Relaxed point defects in Y2O2S (P-3m1)

Each is one defect in a periodic cell, named by the atoms that it adds and removes. Nearby atoms may have rearranged, and its site needn't be the most stable one. Unless it was free, the lattice is the bulk crystal's, which may come from another functional.

Cl in place of one S atom (ClO24S11Y24, charge -1), loosely relaxed in r2SCAN:
60
Lattice="7.5845 0 -6.6003 -3.7923 6.5684 -6.6003 3.7923 6.5684 6.6003" pbc="T T T"
Cl 3.793 6.568 -13.187
O 1.991 5.393 -8.99
O 5.725 5.459 -9.017
O 3.815 8.789 -9.008
Y 1.813 7.612 -8.514
Y 3.824 4.369 -8.44
Y 5.673 7.653 -8.444
S 1.898 3.284 -6.588
S 5.718 3.254 -6.574
S -0.025 6.559 -6.572
S 3.794 6.562 -6.602
S 7.585 6.569 -6.587
S 1.897 9.852 -6.588
S 5.691 9.883 -6.582
Y 0.007 8.735 -4.757
Y 3.815 2.084 -4.687
Y 7.634 2.269 -4.656
Y -1.863 5.446 -4.67
Y 1.911 5.443 -4.728
Y 5.685 5.478 -4.716
Y 3.775 8.708 -4.725
Y 7.56 8.794 -4.741
Y 5.537 12.074 -4.609
O 5.848 1.134 -4.186
O -1.914 7.628 -4.154
O 1.89 7.628 -4.151
O 7.601 10.983 -4.159
O 0.004 4.363 -4.123
O 3.811 4.407 -4.148
O 7.596 4.433 -4.113
O 5.696 7.666 -4.144
O 3.773 10.806 -4.144
O -0.008 8.704 -2.46
O 7.581 8.772 -2.451
O -0.013 2.152 -2.415
O 3.813 2.331 -2.43
O 1.889 5.47 -2.431
O 5.697 5.508 -2.424
O 9.501 5.51 -2.42
O 3.775 8.729 -2.426
O 1.737 12.002 -2.388
Y 2.051 1.062 -1.966
Y 1.902 7.656 -1.857
Y 9.449 7.693 -1.902
Y -0.049 10.868 -1.917
Y 3.772 11.053 -1.887
Y 0.025 4.342 -1.833
Y 3.811 4.431 -1.849
Y 7.58 4.401 -1.817
Y 5.674 7.692 -1.845
S 1.896 3.252 0.009
S 3.793 6.575 0.029
S 7.612 6.577 -0.002
S 1.868 9.883 0
Y 1.914 5.484 1.87
Y 5.773 5.524 1.939
Y 3.764 8.767 1.865
O 3.772 4.347 2.434
O 1.862 7.679 2.443
O 5.598 7.743 2.416

Cl in place of one S atom (ClO24S11Y24, atomic moments summing to 0.6 μB), loosely relaxed in r2SCAN:
60
Lattice="7.5845 0 -6.6003 -3.7923 6.5684 -6.6003 3.7923 6.5684 6.6003" pbc="T T T"
O 1.949 5.422 -9.015
O 5.717 5.452 -9.034
O 3.812 8.782 -9.028
Y 3.808 4.374 -8.458
Y 1.856 7.637 -8.503
Y 5.682 7.646 -8.461
S 5.718 3.254 -6.599
S -0.024 6.559 -6.594
S 3.794 6.563 -6.614
S 5.693 9.882 -6.6
Y 0.01 8.733 -4.766
Y 7.562 8.781 -4.762
Y 3.818 2.132 -4.727
Y 7.621 2.253 -4.68
Y -1.859 5.447 -4.686
Y 1.91 5.446 -4.74
Y 5.696 5.48 -4.735
Y 3.777 8.725 -4.736
Y 5.585 12.053 -4.646
O 5.809 1.114 -4.187
O 3.814 4.39 -4.169
O -1.916 7.633 -4.17
O 1.894 7.631 -4.163
O 5.689 7.667 -4.16
O 3.776 10.858 -4.151
O 7.589 10.986 -4.177
O 0.005 4.358 -4.137
O 7.605 4.411 -4.135
O 3.817 2.276 -2.457
O -0.014 8.722 -2.473
O 7.586 8.775 -2.471
O 0.004 2.146 -2.431
O 1.902 5.466 -2.447
O 5.698 5.502 -2.445
O 9.508 5.501 -2.438
O 3.779 8.743 -2.439
O 1.783 12.019 -2.421
Y 2.007 1.08 -1.963
Y 3.815 4.409 -1.872
Y 1.896 7.654 -1.874
Y 5.682 7.687 -1.867
Y 9.451 7.687 -1.922
Y -0.029 10.88 -1.928
Y 3.773 11.001 -1.882
Y 0.029 4.352 -1.847
Y 7.583 4.4 -1.842
S 1.9 3.251 -0.008
S 5.692 3.283 -0.004
S 0.003 6.567 -0.004
S 3.798 6.571 0.005
S 7.616 6.575 -0.014
S 1.873 9.879 -0.009
S 5.692 9.851 -0.004
Y 1.91 5.488 1.853
Y 5.736 5.496 1.895
Y 3.785 8.759 1.85
O 3.779 4.351 2.42
O 1.874 7.682 2.426
O 5.643 7.71 2.406
Cl 3.796 6.567 6.596

Cl in place of one S atom (ClO48S23Y48, charge +1), relaxed in r2SCAN:
120
Lattice="11.3768 6.5684 0 0 13.1368 0 0 0 13.2005" pbc="T T T"
Cl 0 0.001 -0.001
S 1.882 3.258 0
S 5.688 3.285 -0.001
S 0 6.569 -0.001
S 3.792 6.569 -0.001
S 7.615 6.57 0
S 9.496 9.828 -0.001
S 1.88 9.879 0
S 5.689 9.853 -0.001
S 3.762 13.137 -0.001
S 7.585 13.138 0
S 9.495 16.448 -0.001
Y 0.001 2.244 1.922
Y 3.785 2.185 1.862
Y 9.434 5.447 1.922
Y 1.898 5.486 1.866
Y 5.677 5.47 1.866
Y 0 8.767 1.862
Y 3.802 8.751 1.866
Y 7.593 8.754 1.862
Y 1.944 12.015 1.922
Y 5.7 12.038 1.866
Y 9.479 12.054 1.866
Y 7.576 15.32 1.866
O 1.859 1.073 2.431
O 3.784 4.375 2.442
O 9.519 7.642 2.432
O 1.896 7.674 2.442
O 5.697 7.659 2.442
O 7.593 10.944 2.442
O 0 10.992 2.431
O 5.681 14.227 2.442
O 9.48 14.242 2.442
O 0 4.395 2.458
O 7.572 4.372 2.458
O 3.805 10.94 2.458
O 3.777 2.181 4.143
O 7.6 8.75 4.143
O 0 8.776 4.143
O 0 2.208 4.169
O 1.898 5.482 4.15
O 5.681 5.472 4.15
O 9.465 5.466 4.169
O 3.798 8.753 4.15
O 1.912 12.034 4.169
O 5.696 12.04 4.151
O 9.48 12.05 4.151
O 7.579 15.322 4.15
Y 1.895 1.095 4.742
Y 3.787 4.379 4.732
Y 1.898 7.669 4.732
Y 5.691 7.659 4.732
Y 9.482 7.663 4.742
Y 0 10.95 4.742
Y 7.59 10.948 4.732
Y 5.686 14.228 4.732
Y 9.478 14.237 4.732
Y 0 4.4 4.753
Y 7.567 4.37 4.753
Y 3.81 10.938 4.753
S 0 0.001 6.6
S 1.896 3.285 6.6
S 5.689 3.285 6.6
S 0 6.569 6.6
S 3.792 6.569 6.599
S 7.585 6.569 6.6
S 1.896 9.853 6.6
S 5.688 9.853 6.6
S 9.481 9.853 6.6
S 3.792 13.137 6.6
S 7.585 13.137 6.6
S 9.481 16.422 6.6
Y 3.811 2.2 8.447
Y 0 8.738 8.447
Y 7.567 8.769 8.447
Y 0 2.188 8.457
Y 1.899 5.47 8.467
Y 5.692 5.479 8.467
Y 9.482 5.475 8.457
Y 3.787 8.759 8.467
Y 1.895 12.043 8.457
Y 5.686 12.047 8.467
Y 9.479 12.038 8.467
Y 7.59 15.327 8.467
O 1.912 1.104 9.031
O 3.798 4.385 9.049
O 1.897 7.656 9.049
O 5.681 7.667 9.049
O 9.465 7.673 9.031
O 0 10.93 9.031
O 7.579 10.953 9.049
O 5.696 14.235 9.049
O 9.479 14.224 9.049
O 0 4.362 9.056
O 7.6 4.389 9.056
O 3.777 10.957 9.056
O 3.805 2.197 10.741
O 0 8.744 10.741
O 7.572 8.766 10.741
O 0.001 2.147 10.768
O 1.897 5.465 10.758
O 5.696 5.479 10.758
O 9.518 5.496 10.768
O 3.784 8.763 10.757
O 5.68 12.048 10.758
O 9.481 12.033 10.758
O 1.859 12.064 10.768
O 7.593 15.332 10.758
Y 1.943 1.122 11.277
Y 0 4.371 11.337
Y 3.801 4.387 11.334
Y 7.592 4.385 11.337
Y 1.898 7.652 11.334
Y 5.677 7.668 11.334
Y 9.433 7.691 11.277
Y 0 10.894 11.277
Y 3.784 10.952 11.337
Y 7.575 10.956 11.334
Y 5.7 14.237 11.334
Y 9.479 14.22 11.334
